Relaxed structures: Pnma TiSi(210) on I-42m V3S(101)

2 cells of TiSi(210) on 2 of V3S(101), with [1-20] along [010]; the film is strained by +4.4% and −3.7% in the plane and −0.3% along its normal. The learned potential PET-MAD placed the film on the substrate, for up to three pairs of terminations. DFT then relaxed up to 6 Å on each side of the interface, with the rest of the substrate held and the rest of the film rigid, and the same atoms of each slab alone.

The interface (24 S, 40 Si, 40 Ti and 72 V atoms), relaxed in r2SCAN+rVV10:
176
Lattice="-6.2797 6.9708 0 -7.738 -6.9708 0 0 0 38.4" pbc="T T F"
S -6.396 -1.753 7.595
S -5.667 5.218 7.595
V -8.478 -0.745 7.851
V -1.47 -0.745 7.851
V -11.066 -1.486 7.957
V -4.057 -1.486 7.957
S -8.422 1.524 8.072
S -1.413 1.524 8.072
V -7.893 -3.528 8.248
V -7.164 3.443 8.248
V -10.742 0.854 8.333
V -3.734 0.854 8.333
V -13.192 0.52 8.696
V -6.183 0.52 8.696
V -5.6 -3.763 8.888
V -4.871 3.208 8.888
S -9.312 -2.103 9.39
S -8.583 4.868 9.39
V -9.65 2.895 9.616
V -2.641 2.895 9.616
V -6.996 -1.855 10.109
V -8.79 0.256 10.133
V -1.781 0.256 10.133
V -6.267 5.116 10.109
V -11.451 -1.19 10.153
V -4.442 -1.19 10.153
V -7.68 -4.48 10.453
V -6.951 2.49 10.453
V -11.421 1.259 10.811
V -4.412 1.259 10.811
S -13.544 0.269 11.026
S -6.535 0.269 11.026
V -5.172 -3.476 11.55
V -4.443 3.495 11.55
V -9.566 -2.328 11.662
V -8.837 4.643 11.662
V -8.979 2.024 12.055
V -1.97 2.024 12.055
S -7.36 -2.973 12.211
S -10.015 -0.058 12.187
S -3.007 -0.058 12.187
S -6.631 3.998 12.211
V -12.175 -0.88 12.504
V -5.167 -0.88 12.504
V -7.797 -0.71 12.806
V -0.788 -0.71 12.806
V -7.08 -5.225 12.923
V -6.351 1.746 12.923
S -10.749 -3.37 13.401
S -3.74 -3.37 13.401
V -11.123 1.51 13.633
V -4.09 1.51 13.67
V -5.957 -2.776 14.04
V -5.205 4.173 14.06
V -8.551 -3.248 14.281
V -10.314 -1.187 14.299
V -3.31 -1.174 14.314
V -7.806 3.734 14.255
V -8.512 1.084 14.41
V -1.54 1.094 14.466
V -12.918 -0.154 14.946
V -5.844 -0.124 14.946
S -7.967 -1.124 15.066
S -7.293 5.874 15.144
V -6.795 -4.858 15.56
V -5.975 2.132 15.639
V -4.172 -3.6 15.655
V -3.366 3.332 15.749
V -10.581 0.898 16.143
S -8.345 2.464 16.208
S -9.029 -4.545 16.336
V -3.441 0.902 16.279
S -11.353 -1.261 16.437
V -6.481 -2.217 16.485
S -4.338 -1.237 16.459
V -5.758 4.648 16.497
V -9.132 -2.199 16.79
V -8.495 4.714 16.785
V -7.832 0.314 16.869
V -0.795 0.264 17.133
S -5.577 -4.461 17.428
S -4.735 2.639 17.612
V -12.552 0.135 18.024
V -5.341 0.34 18.01
V -9.768 2.092 18.127
V -7.095 2.53 18.201
V -7.638 -4.237 18.33
V -4.851 -2.464 18.437
V -2.487 2.227 18.38
V -11.474 -2.393 18.503
V -2.943 -0.671 18.542
V -9.939 -0.415 18.518
V -6.686 5.006 18.601
V -7.278 -1.129 18.695
S -8.785 3.985 19.041
S -9.16 -2.613 19.067
Ti -0.668 0.26 20.192
Si -8.956 1.279 20.202
Si -6.505 -2.709 20.333
Si -3.125 0.971 20.344
Ti -4.75 2.837 20.428
Si -5.215 5.411 20.366
Si -6.706 1.202 20.622
Ti -4.114 -3.563 20.752
Si -6.691 -4.941 20.857
Ti -8.485 -1.118 20.913
Ti -11.183 0.32 20.942
Ti -9.128 -4.069 21.007
Ti -5.171 -0.661 20.955
Ti -7.368 3.774 21.016
Si -10.843 -2.149 21.121
Si -2.787 -1.253 21.096
Si -3.494 3.159 22.738
Si -7.388 5.947 22.696
Si -7.219 -0.234 22.786
Ti -8.909 1.614 22.846
Si -11.354 2.367 22.778
Ti -6.758 -2.776 22.918
Ti -2.878 0.741 22.911
Ti -5.059 5.086 22.942
Ti -7.369 -5.944 23.313
Ti -5.679 1.886 23.285
Ti -3.497 -2.511 23.351
Ti -9.521 -1.605 23.372
Si -8.977 -4.06 23.533
Si -5.05 -0.574 23.524
Si -11.272 0.161 23.517
Si -7.391 3.671 23.533
Si -9.549 0.493 25.141
Si -5.579 -2.239 25.16
Si -1.713 1.24 25.157
Si -5.689 3.971 25.162
Ti -7.17 -0.324 25.316
Ti -11.291 2.275 25.315
Ti -3.301 3.161 25.316
Ti -7.422 5.761 25.315
Ti -7.791 -3.544 25.762
Ti -11.902 -0.937 25.761
Ti -3.922 -0.058 25.762
Ti -8.033 2.549 25.761
Si -7.222 -5.993 25.926
Si -3.353 -2.508 25.926
Si -9.516 -1.749 25.927
Si -5.647 1.737 25.927
Si -7.812 -1.38 27.538
Si -3.943 2.106 27.538
Si -10.175 2.804 27.536
Si -6.306 6.29 27.536
Ti -5.44 -2.224 27.734
Ti -9.587 0.354 27.736
Ti -1.571 1.261 27.734
Ti -5.718 3.839 27.736
Ti -6.088 -5.445 28.201
Ti -10.183 -2.82 28.2
Ti -2.219 -1.959 28.201
Ti -6.314 0.666 28.2
Si -7.764 -3.603 28.307
Si -11.838 -0.961 28.305
Si -3.895 -0.118 28.307
Si -7.969 2.525 28.305
Ti -7.898 -1.496 30.04
Ti -4.029 1.989 30.04
Ti -10.051 2.878 30.038
Ti -6.182 6.364 30.038
Si -6.188 -3.33 30.204
Si -2.319 0.155 30.204
Si -8.404 0.987 30.199
Si -4.535 4.472 30.199
Ti -8.517 -4.728 30.401
Ti -4.648 -1.243 30.401
Ti -10.641 -0.327 30.399
Ti -6.772 3.159 30.399
Si -10.044 -2.814 30.884
Si -6.175 0.671 30.884
Si -12.385 1.392 30.887
Si -8.516 4.877 30.887

The strained slab of Pnma TiSi(210) alone (40 Si and 40 Ti atoms), relaxed in r2SCAN+rVV10:
80
Lattice="-6.2797 6.9708 0 -7.738 -6.9708 0 0 0 24" pbc="T T F"
Si -5.904 -2.961 6.67
Si -9.847 -0.2 6.669
Si -2.035 0.524 6.669
Si -5.978 3.285 6.67
Ti -7.433 -1.047 7.128
Ti -11.592 1.521 7.128
Ti -3.564 2.438 7.128
Ti -7.723 5.006 7.128
Si -7.533 -6.766 7.31
Si -3.664 -3.281 7.31
Si -9.763 -2.461 7.31
Si -5.894 1.024 7.309
Ti -8.048 -4.285 7.483
Ti -12.178 -1.691 7.483
Ti -4.179 -0.799 7.483
Ti -8.309 1.795 7.483
Si -8.183 -2.203 9.21
Si -4.314 1.282 9.21
Si -10.364 2.146 9.21
Si -6.495 5.631 9.21
Ti -5.744 -2.959 9.346
Ti -9.865 -0.358 9.346
Ti -1.875 0.526 9.346
Ti -5.996 3.128 9.346
Ti -10.496 -3.601 9.786
Ti -6.627 -0.116 9.786
Ti -12.602 0.815 9.786
Ti -8.733 4.3 9.786
Si -8.099 -4.412 9.998
Si -12.044 -1.652 9.997
Si -4.23 -0.927 9.998
Si -8.175 1.833 9.997
Si -6.389 -4.062 11.609
Si -2.52 -0.576 11.609
Si -8.703 0.168 11.61
Si -4.834 3.654 11.61
Ti -8.132 -2.278 11.775
Ti -4.263 1.207 11.775
Ti -10.29 2.093 11.776
Ti -6.421 5.579 11.776
Ti -8.743 -5.491 12.221
Ti -4.874 -2.005 12.221
Ti -10.911 -1.127 12.222
Ti -7.042 2.359 12.222
Si -10.342 -3.576 12.386
Si -6.473 -0.091 12.386
Si -12.636 0.668 12.387
Si -8.767 4.154 12.387
Si -7.016 -1.749 13.996
Si -10.932 1.037 13.999
Si -3.147 1.736 13.996
Si -7.063 4.523 13.999
Ti -6.427 -4.2 14.196
Ti -2.558 -0.714 14.196
Ti -8.56 0.193 14.194
Ti -4.691 3.678 14.194
Ti -9.208 -3.028 14.661
Ti -13.303 -0.403 14.66
Ti -5.34 0.458 14.661
Ti -9.434 3.083 14.66
Si -8.678 -5.515 14.766
Si -4.81 -2.029 14.766
Si -10.884 -1.186 14.767
Si -7.015 2.299 14.767
Ti -6.892 -1.676 16.498
Ti -11.018 0.921 16.5
Ti -3.023 1.81 16.498
Ti -7.149 4.406 16.5
Si -5.245 -3.567 16.659
Si -9.308 -0.913 16.664
Si -1.376 -0.082 16.659
Si -5.439 2.572 16.664
Ti -7.481 -4.881 16.86
Ti -11.637 -2.311 16.861
Ti -3.612 -1.395 16.86
Ti -7.768 1.174 16.861
Si -9.226 -3.162 17.347
Si -13.165 -0.397 17.345
Si -5.357 0.324 17.347
Si -9.296 3.088 17.345

The interface (24 S, 40 Si, 40 Ti and 72 V atoms), relaxed in r2SCAN+rVV10:
176
Lattice="-6.2797 6.9708 0 -7.738 -6.9708 0 0 0 38.4" pbc="T T F"
S -7.508 -0.844 7.379
S -6.779 6.127 7.379
V -8.766 -2.957 7.915
V -8.037 4.013 7.915
V -8.056 -5.431 8.305
V -9.647 0.108 8.283
V -2.639 0.108 8.283
V -7.327 1.539 8.305
V -6.215 -2.963 8.473
V -12.417 -0.553 8.482
V -5.408 -0.553 8.482
V -5.486 4.008 8.473
S -12.057 1.718 8.822
S -5.048 1.718 8.822
V -9.88 2.595 8.894
V -2.871 2.595 8.894
V -10.673 -2.116 9.597
V -3.664 -2.116 9.597
V -8.088 -0.992 9.698
V -7.359 5.979 9.698
V -8.209 -3.623 10.133
V -7.48 3.347 10.133
S -8.519 1.266 10.281
S -1.51 1.266 10.281
S -5.864 -1.679 10.373
S -5.135 5.292 10.373
V -10.713 0.545 10.48
V -3.705 0.545 10.48
V -6.984 -6.289 10.811
V -6.255 0.682 10.811
V -5.593 -3.917 10.915
V -4.864 3.054 10.915
S -9.217 -2.055 11.489
S -8.488 4.916 11.489
V -9.59 2.832 11.705
V -2.581 2.832 11.705
V -11.382 -1.463 12.117
V -4.373 -1.463 12.117
V -7.025 -1.842 12.345
V -8.845 0.165 12.322
V -1.836 0.165 12.322
V -6.295 5.129 12.345
V -7.706 -4.406 12.511
V -6.977 2.565 12.511
V -11.448 1.162 12.904
V -4.439 1.162 12.904
S -7.361 -6.631 13.17
S -6.632 0.34 13.17
V -5.168 -3.503 13.648
V -4.439 3.468 13.648
V -9.558 -2.312 13.786
V -8.847 4.645 13.784
V -8.957 2.005 14.157
S -3.042 -0.047 14.318
V -1.909 1.971 14.256
S -7.321 -2.985 14.391
S -10.031 -0.037 14.367
S -6.597 3.963 14.355
V -12.176 -0.886 14.471
V -5.194 -0.896 14.525
V -7.809 -0.699 14.943
V -0.814 -0.714 14.895
V -7.116 -5.226 15.07
V -6.337 1.739 15.072
S -10.737 -3.4 15.47
S -9.979 3.528 15.567
V -11.138 1.483 15.832
V -4.052 1.458 15.848
V -5.813 -2.829 16.206
V -5.132 4.134 16.185
V -7.81 3.771 16.337
V -8.534 -3.193 16.388
V -10.38 -1.226 16.375
V -3.337 -1.166 16.359
V -8.659 1.332 16.616
V -12.923 -0.237 16.801
V -6.022 -0.121 16.981
V -1.47 1.183 16.956
S -7.31 5.921 17.137
S -8.215 -0.959 17.206
V -6.605 -4.842 17.766
V -5.917 2.096 17.846
V -3.185 3.063 17.754
S -4.714 -1.621 18.137
S -11.789 -1.728 18.276
V -10.496 3.028 18.409
S -8.702 -4.138 18.547
V -6.908 -2.326 18.481
V -10.932 0.428 18.453
V -3.882 0.629 18.491
S -8.108 2.882 18.461
V -6.173 4.49 18.575
V -2.477 -1.574 18.792
V -8.153 0.515 18.887
V -9.588 -2.042 18.988
V -13.824 0.021 19.048
Si -5.917 0.748 20.008
Si -1.994 0.464 20.323
Si -5.802 -2.966 20.516
Si -9.792 -0.149 20.596
Ti -3.493 2.466 20.641
Si -5.881 3.171 20.611
Ti -11.595 1.558 20.768
Ti -7.431 -1.084 20.94
Ti -8.057 -4.206 21.001
Ti -12.139 -1.55 21.02
Ti -7.529 5.049 20.967
Si -9.811 3.762 21.104
Ti -4.154 -0.724 21.165
Ti -8.145 1.844 21.21
Si -7.523 -6.64 21.413
Si -9.785 -2.413 21.387
Si -4.264 1.324 22.851
Si -10.284 2.14 22.93
Si -8.067 -2.191 23.029
Ti -5.644 -2.953 23.095
Ti -1.839 0.527 23.079
Si -6.424 5.634 23.057
Ti -9.748 -0.333 23.163
Ti -5.896 3.169 23.165
Ti -10.404 -3.621 23.567
Ti -6.526 -0.094 23.579
Ti -12.478 0.823 23.579
Ti -8.684 4.309 23.563
Si -7.998 -4.427 23.694
Si -11.937 -1.656 23.706
Si -4.141 -0.876 23.722
Si -8.061 1.849 23.727
Si -6.286 -4.058 25.357
Si -2.419 -0.572 25.36
Si -8.579 0.19 25.38
Si -4.715 3.673 25.381
Ti -8.016 -2.27 25.531
Ti -4.147 1.216 25.531
Ti -10.175 2.102 25.532
Ti -6.306 5.587 25.532
Ti -8.628 -5.482 25.977
Ti -4.759 -1.996 25.977
Ti -10.796 -1.118 25.978
Ti -6.927 2.367 25.978
Si -10.227 -3.567 26.142
Si -6.358 -0.082 26.142
Si -12.521 0.677 26.143
Si -8.652 4.163 26.143
Si -6.901 -1.741 27.752
Si -10.817 1.046 27.755
Si -3.032 1.745 27.752
Si -6.948 4.532 27.755
Ti -8.445 0.202 27.95
Ti -4.576 3.687 27.95
Ti -6.312 -4.191 27.952
Ti -2.443 -0.706 27.952
Ti -9.093 -3.019 28.417
Ti -13.188 -0.394 28.416
Ti -5.224 0.466 28.417
Ti -9.319 3.091 28.416
Si -8.563 -5.506 28.521
Si -4.694 -2.02 28.521
Si -10.769 -1.177 28.523
Si -6.9 2.308 28.523
Ti -6.777 -1.667 30.254
Ti -10.903 0.929 30.256
Ti -2.908 1.819 30.254
Ti -7.034 4.415 30.256
Si -5.13 -3.558 30.415
Si -9.193 -0.905 30.42
Si -1.261 -0.073 30.415
Si -5.324 2.581 30.42
Ti -7.366 -4.872 30.615
Ti -11.522 -2.302 30.617
Ti -3.497 -1.386 30.615
Ti -7.653 1.183 30.617
Si -9.111 -3.153 31.103
Si -13.05 -0.389 31.101
Si -5.242 0.332 31.103
Si -9.181 3.097 31.101
